Relaxed point defects in Cd2OTe (I-42d)

Each is one defect in a periodic cell, named by the atoms that it adds and removes. Nearby atoms may have rearranged, and its site needn't be the most stable one. Unless it was free, the lattice is the bulk crystal's, which may come from another functional.

N in place of one O atom (Cd24NO11Te12, charge +1), loosely relaxed in r2SCAN:
48
Lattice="2.898 -8.6941 -5.6642 2.898 8.6941 -5.6642 8.6941 -2.898 5.6642" pbc="T T T"
O 5.878 -3.055 -8.355
Cd 7.373 -1.994 -7.084
Cd 4.476 1.977 -7.101
Cd 4.557 -3.864 -6.726
O 8.804 -2.922 -5.666
Te 5.821 -0.064 -5.704
O 3.004 2.885 -5.692
O 2.937 -2.895 -5.57
Te 6.095 -5.795 -5.477
Cd 3.672 -7.047 -4.578
Cd 9.604 -1.398 -4.285
Cd 7.86 1.396 -4.326
Cd 2.181 1.452 -4.258
Cd 3.909 4.346 -4.251
Cd 3.951 -1.495 -4.174
Cd 8.019 -4.286 -4.105
Cd 9.535 -7.486 -3.946
Cd 13.201 -4.737 -3.77
Te 5.571 -8.673 -3.032
O 2.852 -5.745 -2.957
O 3.044 -0.003 -2.852
Te 5.835 2.748 -2.918
O 8.396 5.665 -2.925
Te 5.948 -2.901 -2.751
Te 11.54 -2.838 -2.798
O 8.719 -0.002 -2.82
Te 11.401 2.948 -2.832
O 8.77 -5.835 -2.702
Cd 1.295 -0.67 -1.662
Cd 7.043 -6.694 -1.584
Cd 4.269 -4.815 -1.516
Cd 10.212 0.84 -1.415
Cd 7.159 4.607 -1.378
Cd 7.313 -0.867 -1.323
Cd 4.412 0.853 -1.337
Cd 10.125 -4.867 -1.241
Te 2.67 -2.809 -0.247
Te 8.566 -8.575 -0.095
O 5.687 -5.772 -0.105
O 5.819 -0.089 0.138
Te 8.72 -2.828 0.163
Te 8.595 2.606 0.182
Cd 6.595 -4.349 1.307
Cd 4.611 -1.55 1.312
Cd 10.508 -7.147 1.45
Te 8.978 -0.169 3.21
Cd 6.75 -2.056 4.159
N 8.855 -1.761 4.633

N in place of one O atom (Cd64NO31Te32, charge -1), relaxed in r2SCAN:
128
Lattice="0 -11.5921 -11.3284 -11.5921 0 -11.3284 11.5921 0 -11.3284" pbc="T T T"
Cd -1.47 -9.628 -29.773
O 2.898 -8.701 -28.325
Cd -3.813 -10.147 -26.917
Cd 1.977 -10.149 -26.913
Cd -1.984 -7.248 -26.916
O -8.677 -11.585 -25.495
Te -5.784 -8.691 -25.492
Te -0.003 -8.697 -25.493
Te 0.028 -2.906 -25.467
Cd -7.258 -10.655 -24.059
Cd -1.453 -10.676 -24.071
Cd 4.354 -10.679 -24.082
Cd -4.345 -6.7 -24.076
Cd 1.44 -6.701 -24.08
Cd -1.454 -4.866 -24.075
Te -2.898 -8.692 -22.656
Te 2.898 -8.693 -22.671
O -0.001 -5.796 -22.656
Te -8.675 -8.664 -22.63
Te -2.919 -2.923 -22.633
Cd -10.769 -10.137 -21.297
Cd 4.893 -7.256 -21.25
Cd 0.937 -4.336 -21.257
Cd -0.821 -1.458 -21.299
Cd -4.889 -10.144 -21.243
Cd 0.919 -10.138 -21.244
Cd 6.726 -10.14 -21.24
Cd -6.696 -7.24 -21.235
Cd -0.913 -7.24 -21.238
Cd -4.895 -4.35 -21.235
Te -8.689 -11.564 -19.852
O -5.788 -8.696 -19.819
O 0.001 -8.695 -19.825
O 5.791 -8.697 -19.821
Te -8.687 -5.789 -19.816
Te -2.907 -5.805 -19.819
Te 2.904 -5.811 -19.832
O 0.007 -2.918 -19.823
Cd -7.245 -9.624 -18.413
Cd -1.449 -9.614 -18.41
Cd 4.339 -9.605 -18.405
Cd -10.138 -7.793 -18.421
Cd -4.345 -7.786 -18.399
Cd 1.448 -7.778 -18.402
Cd 7.248 -7.779 -18.416
Cd -7.251 -3.801 -18.402
Cd -1.46 -3.798 -18.427
Cd 4.341 -3.813 -18.42
Cd -4.351 -1.967 -18.408
Cd 1.467 -1.966 -18.445
Te -5.781 -11.59 -16.988
Te 0.001 -11.589 -16.983
Te 5.781 -11.591 -16.986
O -2.891 -8.694 -16.991
O 2.893 -8.693 -16.984
O 8.695 -8.699 -17.004
Te -5.795 -5.793 -16.998
Te -0.002 -5.78 -17.013
Te 5.797 -5.795 -17
O -2.897 -2.891 -16.996
O 2.897 -2.892 -17.005
O 8.698 -2.898 -16.986
Te 0.001 -0.001 -17.009
Cd -3.8 -10.14 -15.568
Cd -7.784 -7.247 -15.588
Cd -1.964 -7.24 -15.58
Cd 3.816 -7.245 -15.573
Cd -9.625 -4.352 -15.58
Cd -3.804 -4.347 -15.589
Cd 1.985 -4.345 -15.592
Cd 7.777 -4.346 -15.574
Cd -7.788 -1.452 -15.564
Cd -1.975 -1.445 -15.581
Cd 3.814 -1.445 -15.59
Cd 1.966 -10.126 -15.546
Te -5.802 -8.688 -14.173
O -8.698 -5.805 -14.172
O -2.895 -5.789 -14.171
O 2.895 -5.789 -14.171
O 8.695 -5.801 -14.171
Te -5.789 -2.908 -14.172
Te 0.001 -2.901 -14.163
Te 5.78 -2.902 -14.164
O -2.897 0 -14.165
O 2.896 -0.001 -14.166
O 8.678 -0.008 -14.17
Te -0.03 -8.687 -14.138
Cd -4.351 -6.699 -12.754
Cd 1.449 -6.721 -12.751
Cd -7.243 -4.896 -12.752
Cd -4.359 -0.911 -12.755
Cd -1.452 -10.773 -12.692
Cd -1.446 -4.892 -12.744
Cd 4.338 -4.888 -12.742
Cd 1.448 -0.916 -12.748
Cd 7.253 -0.933 -12.738
Cd -10.142 -0.82 -12.693
Te -2.921 -8.68 -11.363
Te -8.668 -2.912 -11.362
O -5.796 -5.796 -11.33
O 0 -5.795 -11.325
O 5.795 -5.795 -11.335
Te -2.897 -2.895 -11.341
Te 2.896 -2.896 -11.323
O -5.796 0.001 -11.333
O 0 0 -11.329
O 5.796 0.001 -11.335
N 11.592 -0.001 -11.326
Cd -0.933 -7.26 -9.928
Cd 0.915 -4.354 -9.905
Cd -4.891 -4.337 -9.921
Cd -6.724 -1.452 -9.913
Cd -0.915 -1.455 -9.916
Cd 4.893 -1.447 -9.917
O -0.007 -8.677 -8.492
Te -2.904 -5.785 -8.505
O -5.792 -2.896 -8.493
O -0.001 -2.897 -8.494
O 5.787 -2.895 -8.49
Te -2.898 -0.002 -8.501
Te 2.898 0 -8.502
Te 8.688 -0.032 -8.524
Cd -1.453 -3.815 -7.077
Cd -4.343 -1.985 -7.074
Cd 1.445 -1.975 -7.075
Te 0.001 -5.809 -5.681
O 2.891 -2.895 -5.66
Cd -1.962 -1.467 -4.219

N in place of one O atom (Cd64NO31Te32, atomic moments summing to 0.6 μB), relaxed in r2SCAN:
128
Lattice="0 -11.5921 -11.3284 -11.5921 0 -11.3284 11.5921 0 -11.3284" pbc="T T T"
Cd -1.466 -9.609 -29.76
Te -0.003 -11.583 -28.33
Te 5.784 -11.59 -28.327
O 2.897 -8.693 -28.318
Cd -3.804 -10.142 -26.904
Cd 1.982 -10.144 -26.906
Cd -1.987 -7.244 -26.905
Te -5.793 -8.7 -25.487
Te -0.001 -8.69 -25.489
O 2.9 -5.803 -25.491
Te 0.025 -2.91 -25.464
Cd -7.26 -10.67 -24.06
Cd -1.452 -10.672 -24.066
Cd 4.354 -10.679 -24.077
Cd -4.355 -6.7 -24.073
Cd 1.441 -6.696 -24.072
Cd -1.458 -4.867 -24.068
O -0.001 -11.59 -22.655
O 5.801 -11.587 -22.66
Te -2.904 -8.687 -22.653
Te 2.897 -8.691 -22.667
O -0.006 -5.793 -22.653
O 5.791 -5.793 -22.654
Te -8.686 -8.683 -22.63
Te -2.909 -2.909 -22.624
Cd -10.766 -10.125 -21.285
Cd -0.84 -1.441 -21.281
Cd -4.891 -10.144 -21.239
Cd 0.922 -10.144 -21.239
Cd 6.722 -10.128 -21.25
Cd -6.71 -7.248 -21.247
Cd -0.908 -7.247 -21.239
Cd 4.882 -7.246 -21.246
Cd -4.884 -4.35 -21.236
Cd 0.919 -4.333 -21.25
Te -8.681 -11.559 -19.854
O -5.791 -8.688 -19.823
O 0 -8.7 -19.823
O 5.79 -8.693 -19.826
Te -2.887 -5.798 -19.819
Te 2.888 -5.802 -19.823
Te 8.688 -5.793 -19.823
O -5.802 -2.901 -19.819
O 0.005 -2.903 -19.817
Cd -7.251 -9.596 -18.416
Cd -1.457 -9.608 -18.411
Cd 4.337 -9.598 -18.407
Cd -10.144 -7.78 -18.405
Cd -4.347 -7.775 -18.406
Cd 1.451 -7.793 -18.403
Cd 7.238 -7.783 -18.405
Cd -7.259 -3.808 -18.408
Cd -1.452 -3.792 -18.416
Cd 4.341 -3.808 -18.415
Cd -4.353 -1.977 -18.412
Cd 1.466 -1.957 -18.435
Te -0.006 -11.586 -16.986
Te 5.798 -11.583 -16.993
O -2.9 -8.693 -16.991
O 2.889 -8.701 -16.976
O 8.694 -8.694 -16.994
Te -5.797 -5.789 -16.996
Te -0.002 -5.804 -16.992
Te 5.789 -5.793 -16.993
O -2.898 -2.884 -16.998
O 2.892 -2.891 -17.001
Cd -3.811 -10.148 -15.582
Cd -7.775 -7.245 -15.577
Cd -2.005 -7.234 -15.577
Cd 3.81 -7.245 -15.569
Cd -9.609 -4.35 -15.572
Cd 7.783 -4.352 -15.578
Cd -3.813 -4.335 -15.586
Cd 1.99 -4.346 -15.585
Cd 3.808 -1.451 -15.576
Cd -7.789 -1.448 -15.573
Cd -1.972 -1.445 -15.575
Cd 1.965 -10.137 -15.543
Te -5.792 -8.695 -14.171
O -2.906 -5.78 -14.165
O 2.894 -5.792 -14.161
O 8.692 -5.799 -14.16
Te -5.797 -2.893 -14.167
Te 0.004 -2.904 -14.163
Te 5.79 -2.898 -14.168
O -8.685 -0.001 -14.164
O -2.893 -0.001 -14.16
O 2.896 0.001 -14.161
O 8.675 -0.001 -14.172
Te -0.036 -8.672 -14.146
Cd -1.461 -10.764 -12.701
Cd -4.355 -6.696 -12.746
Cd 1.449 -6.716 -12.741
Cd -7.246 -4.884 -12.743
Cd -1.448 -4.888 -12.742
Cd 4.344 -4.884 -12.74
Cd -4.354 -0.908 -12.748
Cd 1.446 -0.91 -12.745
Cd 7.255 -0.931 -12.734
Cd -10.147 -0.832 -12.691
Te -2.904 -8.675 -11.365
Te -8.686 -2.909 -11.355
N -0.005 -11.577 -11.327
O 0.001 -5.792 -11.324
O 5.793 -5.794 -11.327
Te -2.898 -2.895 -11.336
Te 2.902 -2.891 -11.326
O -5.799 -0.001 -11.329
Cd -0.927 -7.247 -9.92
Cd -4.886 -4.341 -9.917
Cd 0.917 -4.345 -9.909
Cd -6.723 -1.452 -9.914
Cd -0.916 -1.452 -9.915
Cd 4.899 -1.446 -9.915
O -0.005 -8.67 -8.486
Te 2.896 -5.793 -8.491
O -5.797 -2.896 -8.497
O -0.001 -2.894 -8.494
Te -2.904 0 -8.498
Te 2.905 -0.004 -8.494
Te 8.681 -0.009 -8.51
Cd -1.46 -3.801 -7.084
Cd -4.349 -1.986 -7.076
Cd 1.445 -1.977 -7.074
Te -0.007 -5.789 -5.672
O -2.898 -2.891 -5.656
O 2.891 -2.896 -5.66
Cd -1.968 -1.464 -4.219

One Cd vacancy (Cd23O12Te12), relaxed in r2SCAN:
47
Lattice="2.898 -8.6941 -5.6642 2.898 8.6941 -5.6642 8.6941 -2.898 5.6642" pbc="T T T"
O 5.836 -2.861 -8.524
Cd 4.124 -3.486 -7.349
Cd 4.367 2.007 -7.184
Cd 7.177 -2.13 -6.987
Te 11.449 -0.042 -5.769
O 8.67 -2.996 -5.692
Te 5.933 0.031 -5.742
O 2.941 2.878 -5.684
O 8.669 2.976 -5.59
Te 5.584 -6.352 -5.322
Cd 7.702 -4.564 -4.381
Cd 13.768 -4.191 -4.316
Cd 3.931 -1.503 -4.3
Cd 3.832 4.367 -4.331
Cd 9.542 -1.525 -4.22
Cd 7.825 1.497 -4.174
Te 5.554 -8.063 -3.138
Te 5.895 -2.945 -2.864
Te 11.629 -2.94 -2.856
O 3.01 -0.079 -2.888
O 8.73 -5.8 -2.834
O 8.681 -0.029 -2.819
Te 5.682 2.847 -2.756
O 8.607 5.871 -2.798
O 2.828 -5.557 -2.68
Cd 1.457 -1.025 -1.584
Cd 7.23 -6.574 -1.373
Cd 4.324 -4.815 -1.362
Cd 10.05 -4.79 -1.371
Cd 7.25 -0.916 -1.364
Cd 10.183 0.886 -1.444
Cd 7.298 4.78 -1.387
Cd 4.365 0.76 -1.328
O 11.576 -5.786 -0.025
Te 2.942 -2.774 0.104
Te 8.714 -2.83 0.108
O 5.849 -0.033 0.122
Te 8.778 2.861 0.052
Cd 10.75 -7.394 1.316
Cd 10.835 -1.462 1.431
Cd 6.658 -4.253 1.479
Cd 6.838 1.409 1.498
Cd 4.745 -1.238 1.662
Te 8.67 -5.894 2.668
Te 8.87 -0.036 2.948
Cd 7.237 -2.009 4.289
O 8.686 -3.077 5.384

One interstitial H atom (Cd16HO8Te8), relaxed in r2SCAN with the lattice free:
33
Lattice="5.8458 5.7331 0.0762 -5.7291 0.024 11.5789 23.1765 -0.0753 -23.0187" pbc="T T T"
O 23.207 2.79 -20.085
Cd 21.752 1.899 -18.679
Cd 24.675 3.626 -18.623
Te 17.428 -0.044 -17.271
O 20.552 2.778 -17.002
Cd 19.428 1.341 -15.729
Cd 21.505 4.201 -15.519
O 20.366 5.664 -14.296
Cd 18.852 4.749 -12.954
Cd 15.937 0.907 -12.938
O 17.362 -0.035 -11.469
Te 20.214 2.671 -11.543
O 17.43 5.631 -11.47
Cd 12.591 1.317 -10.22
Cd 16.592 4.237 -9.953
Te 14.492 -0.018 -8.554
Cd 10.166 1.908 -7.106
Cd 13.647 4.211 -6.488
Cd 7.838 1.338 -4.258
Cd 9.533 4.196 -4.23
Te 11.642 2.855 -2.858
O 8.732 5.683 -2.795
Te 5.964 2.779 -2.676
Cd 4.381 0.741 -1.426
Cd 7.296 4.885 -1.295
Te 8.833 2.929 0.134
Cd 4.601 4.318 1.243
Cd 0.798 1.379 1.48
O 5.644 2.82 2.679
Te 2.964 0.05 2.897
H 6.354 3.372 3.041
O 2.949 2.824 5.846
Te -0.037 0.025 5.879

Ga in place of one Cd atom (Cd23GaO12Te12, charge +1), relaxed in r2SCAN:
48
Lattice="2.898 -8.6941 -5.6642 2.898 8.6941 -5.6642 8.6941 -2.898 5.6642" pbc="T T T"
O 5.8 -2.896 -8.488
Cd 4.31 -3.805 -7.124
Cd 7.205 -1.958 -7.054
Cd 4.386 1.936 -7.139
Te 5.7 -5.857 -5.671
O 8.661 -2.897 -5.677
Te 11.478 0.026 -5.69
O 2.954 2.886 -5.711
O 8.665 2.919 -5.661
Te 5.797 5.782 -5.67
Te 5.767 0.016 -5.608
O 3.041 -8.44 -5.424
Ga 3.941 -7.234 -4.251
Cd 7.752 -4.359 -4.278
Cd 13.605 -4.279 -4.183
Cd 3.752 -1.482 -4.231
Cd 9.54 -1.455 -4.226
Cd 7.768 1.485 -4.217
Cd 3.806 4.332 -4.245
O 3.03 -6.029 -3.09
Te 5.72 -8.64 -2.87
O 8.683 -5.795 -2.873
Te 5.776 -2.924 -2.848
Te 11.557 -2.895 -2.843
O 2.876 -0.001 -2.819
O 8.677 0.022 -2.815
Te 5.775 2.909 -2.761
Cd 4.319 -4.927 -1.466
Cd 7.215 -6.635 -1.444
Cd 10.111 -4.888 -1.42
Cd 7.239 -0.921 -1.414
Cd 4.352 0.872 -1.416
Cd 10.161 0.913 -1.42
Cd 7.27 4.901 -1.385
Cd 1.441 -0.845 -1.349
O 11.575 -5.818 -0.023
Te 8.672 -2.905 0.001
O 5.797 -0.004 0.015
Te 8.763 2.934 0.015
Cd 10.663 -7.312 1.336
Cd 4.907 -1.47 1.418
Cd 10.729 -1.473 1.357
Cd 6.744 1.46 1.398
Cd 6.712 -4.352 1.456
Te 8.725 -0.031 2.782
Te 8.773 -5.79 2.853
O 5.831 -2.862 2.883
Cd 7.273 -1.906 4.311

Ga in place of one Cd atom (Cd23GaO12Te12, charge -1), loosely relaxed in r2SCAN:
48
Lattice="2.898 -8.6941 -5.6642 2.898 8.6941 -5.6642 8.6941 -2.898 5.6642" pbc="T T T"
O 5.819 -2.878 -8.495
Cd 4.353 -3.801 -7.12
Cd 7.233 -1.935 -7.069
Cd 4.469 1.975 -7.095
Te 5.744 -5.874 -5.664
O 8.688 -2.884 -5.684
Te 11.489 0.039 -5.721
O 2.974 2.882 -5.689
Te 5.778 -0.015 -5.563
O 8.66 2.922 -5.637
O 3.053 -8.45 -5.443
Ga 3.919 -7.216 -4.29
Cd 7.756 -4.331 -4.286
Cd 13.621 -4.254 -4.182
Cd 3.759 -1.542 -4.225
Cd 9.578 -1.454 -4.229
Cd 7.787 1.485 -4.192
Cd 3.823 4.338 -4.241
O 3.027 -6.032 -3.112
Te 5.727 -8.589 -2.854
O 8.692 -5.781 -2.892
Te 5.774 -2.971 -2.797
Te 11.589 -2.871 -2.795
O 2.896 -0.031 -2.839
O 8.696 0.003 -2.805
Te 5.808 2.928 -2.758
Cd 7.218 -6.565 -1.436
Cd 4.245 -4.96 -1.41
Cd 10.13 -4.892 -1.44
Cd 7.266 -0.953 -1.4
Cd 1.448 -0.86 -1.364
Cd 4.365 0.844 -1.438
Cd 10.185 0.882 -1.412
Cd 7.308 4.916 -1.368
O 11.58 -5.841 -0.042
Te 2.909 -2.867 0.029
Te 8.695 -2.934 0.035
O 5.817 -0.007 0.002
Te 8.796 2.941 0.019
Cd 10.669 -7.331 1.339
Cd 10.757 -1.48 1.365
Cd 6.745 1.473 1.376
Cd 6.71 -4.366 1.481
Cd 4.914 -1.425 1.456
Te 8.738 -0.011 2.781
Te 8.787 -5.817 2.859
O 5.846 -2.853 2.88
Cd 7.304 -1.911 4.301

Ga in place of one Cd atom (Cd23GaO12Te12, charge +1), loosely relaxed in HSE06:
48
Lattice="2.898 -8.6941 -5.6642 2.898 8.6941 -5.6642 8.6941 -2.898 5.6642" pbc="T T T"
O 5.803 -2.895 -8.479
Cd 4.318 -3.826 -7.121
Cd 7.211 -1.943 -7.052
Cd 4.376 1.909 -7.124
Te 5.692 -5.871 -5.661
O 8.662 -2.895 -5.671
Te 11.483 0.024 -5.681
O 2.946 2.888 -5.707
O 8.679 2.912 -5.655
Te 5.8 5.779 -5.673
Te 5.771 0.013 -5.608
O 3.039 -8.449 -5.427
Cd 7.736 -4.364 -4.28
Ga 3.905 -7.236 -4.249
Cd 13.593 -4.285 -4.17
Cd 3.764 -1.486 -4.238
Cd 9.547 -1.449 -4.225
Cd 7.75 1.487 -4.215
Cd 3.82 4.337 -4.246
O 3.026 -6.024 -3.085
Te 5.712 -8.637 -2.875
O 8.682 -5.795 -2.875
Te 5.777 -2.923 -2.855
Te 11.553 -2.893 -2.849
O 2.89 0 -2.824
O 8.674 0.025 -2.813
Te 5.779 2.917 -2.767
Cd 4.343 -4.907 -1.458
Cd 7.219 -6.655 -1.448
Cd 10.114 -4.876 -1.426
Cd 1.463 -0.863 -1.356
Cd 7.238 -0.938 -1.415
Cd 4.358 0.888 -1.417
Cd 10.162 0.929 -1.423
Cd 7.268 4.889 -1.382
O 11.577 -5.821 -0.031
Te 8.674 -2.908 0.002
O 5.798 -0.007 0.013
Te 8.767 2.939 0.018
Cd 10.653 -7.307 1.328
Cd 4.888 -1.466 1.416
Cd 10.715 -1.474 1.358
Cd 6.754 1.461 1.393
Cd 6.729 -4.351 1.459
Te 8.726 -0.027 2.778
Te 8.776 -5.784 2.856
O 5.821 -2.862 2.878
Cd 7.263 -1.88 4.297

Ga in place of one Cd atom (Cd23GaO12Te12, atomic moments summing to 0.5 μB), relaxed in HSE06:
48
Lattice="2.898 -8.6941 -5.6642 2.898 8.6941 -5.6642 8.6941 -2.898 5.6642" pbc="T T T"
O 5.8 -2.891 -8.484
Cd 4.323 -3.818 -7.118
Cd 7.214 -1.954 -7.057
Cd 4.393 1.939 -7.128
Te 5.699 -5.867 -5.661
O 8.667 -2.897 -5.674
Te 11.486 0.023 -5.689
O 2.945 2.886 -5.706
O 8.67 2.91 -5.656
Te 5.772 0.009 -5.607
O 3.037 -8.443 -5.426
Ga 3.91 -7.239 -4.255
Cd 7.745 -4.353 -4.272
Cd 3.81 4.339 -4.252
Cd 13.595 -4.274 -4.175
Cd 3.766 -1.491 -4.24
Cd 9.556 -1.452 -4.229
Cd 7.756 1.487 -4.212
O 3.026 -6.032 -3.098
Te 5.711 -8.626 -2.867
O 8.682 -5.797 -2.875
Te 5.776 -2.929 -2.84
Te 11.559 -2.888 -2.831
O 2.887 -0.003 -2.832
O 8.677 0.02 -2.816
Te 5.774 2.92 -2.765
Cd 4.317 -4.931 -1.457
Cd 7.219 -6.644 -1.44
Cd 10.114 -4.884 -1.426
Cd 7.246 -0.935 -1.411
Cd 1.453 -0.847 -1.357
Cd 4.354 0.879 -1.426
Cd 10.162 0.919 -1.424
Cd 7.276 4.893 -1.381
O 11.576 -5.824 -0.03
Te 2.897 -2.904 -0.008
Te 8.677 -2.91 0.009
O 5.799 -0.005 0.006
Te 8.768 2.935 0.021
Cd 10.656 -7.307 1.34
Cd 4.888 -1.458 1.416
Cd 10.718 -1.469 1.362
Cd 6.748 1.457 1.393
Cd 6.715 -4.356 1.455
Te 8.726 -0.027 2.785
Te 8.771 -5.786 2.858
O 5.816 -2.862 2.869
Cd 7.264 -1.906 4.294

Sc in place of one Cd atom (Cd63O32ScTe32, charge +1), relaxed in r2SCAN:
128
Lattice="0 -11.5921 -11.3284 -11.5921 0 -11.3284 11.5921 0 -11.3284" pbc="T T T"
Cd -1.455 -9.639 -29.708
O -2.89 -8.7 -28.316
Te -0.002 -5.817 -28.327
Cd -3.824 -10.143 -26.89
Cd 1.997 -10.134 -26.894
Cd -1.986 -7.25 -26.888
O 2.898 -11.591 -25.486
Te -0.002 -8.701 -25.486
Te 5.786 -8.695 -25.497
O -2.891 -5.791 -25.48
O 2.892 -5.794 -25.488
Cd -7.23 -10.696 -24.073
Cd -1.449 -10.685 -24.068
Cd 4.341 -10.672 -24.067
Cd -4.347 -6.706 -24.069
Cd 1.445 -6.716 -24.073
Cd -1.437 -4.881 -24.069
O 5.792 -11.59 -22.653
Te -2.896 -8.692 -22.664
Te 2.898 -8.69 -22.654
Te 8.673 -8.695 -22.67
O 0.002 -5.793 -22.655
Te -8.708 -8.723 -22.628
Te 2.881 -2.883 -22.638
O -11.548 -11.448 -22.507
Sc -10.741 -10.144 -21.238
Cd -4.863 -10.142 -21.239
Cd 0.914 -10.142 -21.239
Cd 6.688 -10.139 -21.24
Cd -0.912 -7.251 -21.245
Cd -6.696 -7.232 -21.232
Cd 4.879 -7.243 -21.241
Cd 0.914 -4.359 -21.226
Cd -4.871 -4.336 -21.24
Cd -0.965 -1.482 -21.206
O -11.543 -8.836 -19.97
Te -8.709 -11.563 -19.853
Te 8.676 -11.581 -19.815
O -5.797 -8.693 -19.834
O -0.002 -8.694 -19.826
O 5.793 -8.693 -19.823
Te -2.893 -5.79 -19.83
Te 2.901 -5.796 -19.817
Te 8.698 -5.816 -19.795
O 0.001 -2.9 -19.814
O 5.798 -2.904 -19.822
Cd -7.24 -9.588 -18.407
Cd -1.456 -9.599 -18.412
Cd 4.338 -9.61 -18.411
Cd -10.154 -7.785 -18.426
Cd -4.345 -7.772 -18.415
Cd 1.449 -7.787 -18.41
Cd 7.232 -7.799 -18.392
Cd -7.26 -3.813 -18.414
Cd -1.448 -3.825 -18.388
Cd 4.354 -3.822 -18.401
Cd -4.36 -1.993 -18.393
Cd 1.451 -1.985 -18.407
Te -0.001 -11.583 -16.998
Te 5.792 -11.59 -16.989
O -8.709 -8.693 -17.009
O -2.905 -8.692 -16.993
O 2.897 -8.696 -16.989
Te -5.807 -5.796 -17.004
Te 0.01 -5.806 -16.982
Te 5.804 -5.8 -16.983
O -2.902 -2.898 -16.988
O 2.898 -2.892 -17
Te 0.016 0.001 -16.985
Cd 1.995 -10.157 -15.584
Cd -3.825 -10.147 -15.589
Cd -7.791 -7.241 -15.583
Cd -1.994 -7.242 -15.58
Cd 3.804 -7.245 -15.576
Cd -9.608 -4.348 -15.577
Cd -3.829 -4.348 -15.578
Cd 1.992 -4.349 -15.573
Cd 7.787 -4.348 -15.573
Cd -7.788 -1.447 -15.568
Cd -1.992 -1.448 -15.573
Cd 3.808 -1.449 -15.569
O -2.891 -11.584 -14.159
Te 0.012 -8.694 -14.17
O -2.904 -5.795 -14.165
Te -5.808 -2.896 -14.152
Te 0.005 -2.888 -14.171
Te 5.803 -2.893 -14.163
O -2.902 -0.002 -14.157
Te 5.78 -8.69 -14.145
O 2.897 -5.804 -14.146
O -8.706 0.001 -14.14
Cd -1.455 -10.64 -12.769
Cd -4.371 -6.694 -12.765
Cd -1.447 -4.87 -12.763
Cd 7.229 -0.89 -12.756
Cd 1.443 -6.707 -12.74
Cd -7.259 -4.875 -12.738
Cd 4.355 -4.873 -12.746
Cd -10.155 -0.901 -12.721
Cd -4.345 -0.922 -12.737
Cd 1.445 -0.907 -12.741
Te 8.699 -2.875 -11.355
O -5.802 -5.79 -11.327
O -0.004 -5.794 -11.333
O 5.797 -5.791 -11.322
Te -2.891 -2.905 -11.322
Te 2.9 -2.898 -11.335
O -5.795 -0.004 -11.315
O -0.002 -0.001 -11.323
Cd -0.97 -7.216 -9.943
Cd -4.872 -4.355 -9.91
Cd 0.91 -4.332 -9.922
Cd -6.692 -1.468 -9.919
Cd 4.879 -1.454 -9.913
Cd -0.912 -1.448 -9.907
Te 2.879 -5.809 -8.516
O 0.002 -2.9 -8.492
O 5.793 -2.901 -8.495
Te -2.898 -0.004 -8.49
Te 2.898 -0.001 -8.501
Cd -1.442 -3.806 -7.076
Cd -4.345 -1.985 -7.076
Cd 1.451 -1.975 -7.078
O -2.892 -2.9 -5.662
O 2.894 -2.899 -5.662
Te -5.815 0.001 -5.681
Cd -1.982 -1.439 -4.256
Te 0 -2.875 -2.823

Sc in place of one Cd atom (Cd23O12ScTe12, charge +1), relaxed in HSE06:
48
Lattice="2.898 -8.6941 -5.6642 2.898 8.6941 -5.6642 8.6941 -2.898 5.6642" pbc="T T T"
O 5.8 -2.907 -8.478
Cd 4.347 -3.821 -7.068
Cd 7.241 -1.956 -7.078
Cd 4.345 1.947 -7.065
O 8.692 -2.883 -5.675
Te 5.8 0.005 -5.652
Te 11.564 0.016 -5.67
O 2.917 2.898 -5.675
Te 5.774 5.776 -5.662
Te 5.767 -5.827 -5.62
O 2.95 -8.545 -5.517
Cd 7.786 -4.329 -4.252
Sc 3.726 -7.249 -4.238
Cd 13.529 -4.389 -4.216
Cd 3.81 -1.444 -4.235
Cd 9.603 -1.447 -4.238
Cd 7.781 1.464 -4.243
Cd 3.822 4.327 -4.224
O 2.949 -5.927 -2.985
Te 5.795 -8.683 -2.888
O 8.701 -5.787 -2.852
Te 5.794 -2.912 -2.846
Te 11.6 -2.891 -2.836
O 2.892 0.01 -2.817
O 8.695 0.01 -2.83
Te 5.805 2.898 -2.807
Te 11.613 2.919 -2.786
Cd 7.245 -6.694 -1.443
Cd 4.347 -4.876 -1.432
Cd 10.138 -4.863 -1.421
Cd 1.458 -0.893 -1.391
Cd 7.243 -0.921 -1.427
Cd 4.355 0.918 -1.41
Cd 10.142 0.91 -1.408
Cd 7.242 4.888 -1.423
O 5.794 -5.796 -0.017
O 11.593 -5.783 -0.008
Te 8.686 -2.899 -0.009
O 5.807 0.002 0.001
Te 8.701 2.917 -0.017
Cd 10.624 -7.197 1.387
Cd 6.732 -4.357 1.411
Cd 4.903 -1.482 1.375
Cd 10.684 -1.465 1.393
Cd 6.736 1.449 1.415
O 5.809 -2.894 2.834
Te 8.725 -0.006 2.832
Cd 7.231 -1.924 4.228

In in place of one Cd atom (Cd23InO12Te12, charge +1), loosely relaxed in r2SCAN:
48
Lattice="2.898 -8.6941 -5.6642 2.898 8.6941 -5.6642 8.6941 -2.898 5.6642" pbc="T T T"
O 5.788 -2.899 -8.493
Te 8.727 -0.008 -8.442
Cd 4.286 -3.787 -7.131
Cd 4.354 1.98 -7.107
Cd 7.189 -1.992 -7.043
Te 5.799 -5.787 -5.739
O 8.676 -2.892 -5.675
Te 11.537 0.023 -5.673
O 2.92 2.895 -5.686
O 8.677 2.918 -5.658
O 2.965 -8.585 -5.558
Te 5.781 0.026 -5.646
Te 5.768 5.813 -5.647
Cd 3.797 -1.46 -4.253
In 3.93 -7.241 -4.242
Cd 13.565 -4.352 -4.241
Cd 7.79 -4.334 -4.244
Cd 9.583 -1.454 -4.238
Cd 7.787 1.46 -4.237
Cd 3.798 4.328 -4.234
O 2.963 -5.883 -2.947
O 8.697 -5.787 -2.849
Te 5.785 -2.918 -2.841
Te 11.594 -2.894 -2.845
O 2.891 -0.004 -2.837
O 8.687 0.005 -2.83
Te 5.788 2.895 -2.81
Te 11.609 2.888 -2.805
O 8.704 5.813 -2.803
Cd 7.259 -6.621 -1.397
Cd 4.316 -4.869 -1.4
Cd 10.132 -4.86 -1.418
Cd 1.437 -0.887 -1.422
Cd 7.248 -0.921 -1.423
Cd 4.375 0.859 -1.446
Cd 10.13 0.899 -1.402
Cd 7.241 4.891 -1.411
O 11.58 -5.797 -0.013
Te 8.674 -2.902 0.005
O 5.804 -0.004 0.001
Te 8.697 2.909 -0.001
Cd 10.652 -7.24 1.386
Cd 6.708 -4.351 1.449
Cd 4.922 -1.479 1.389
Cd 10.706 -1.465 1.379
Cd 6.719 1.445 1.419
Te 8.71 -0.033 2.805
Cd 7.243 -1.95 4.28
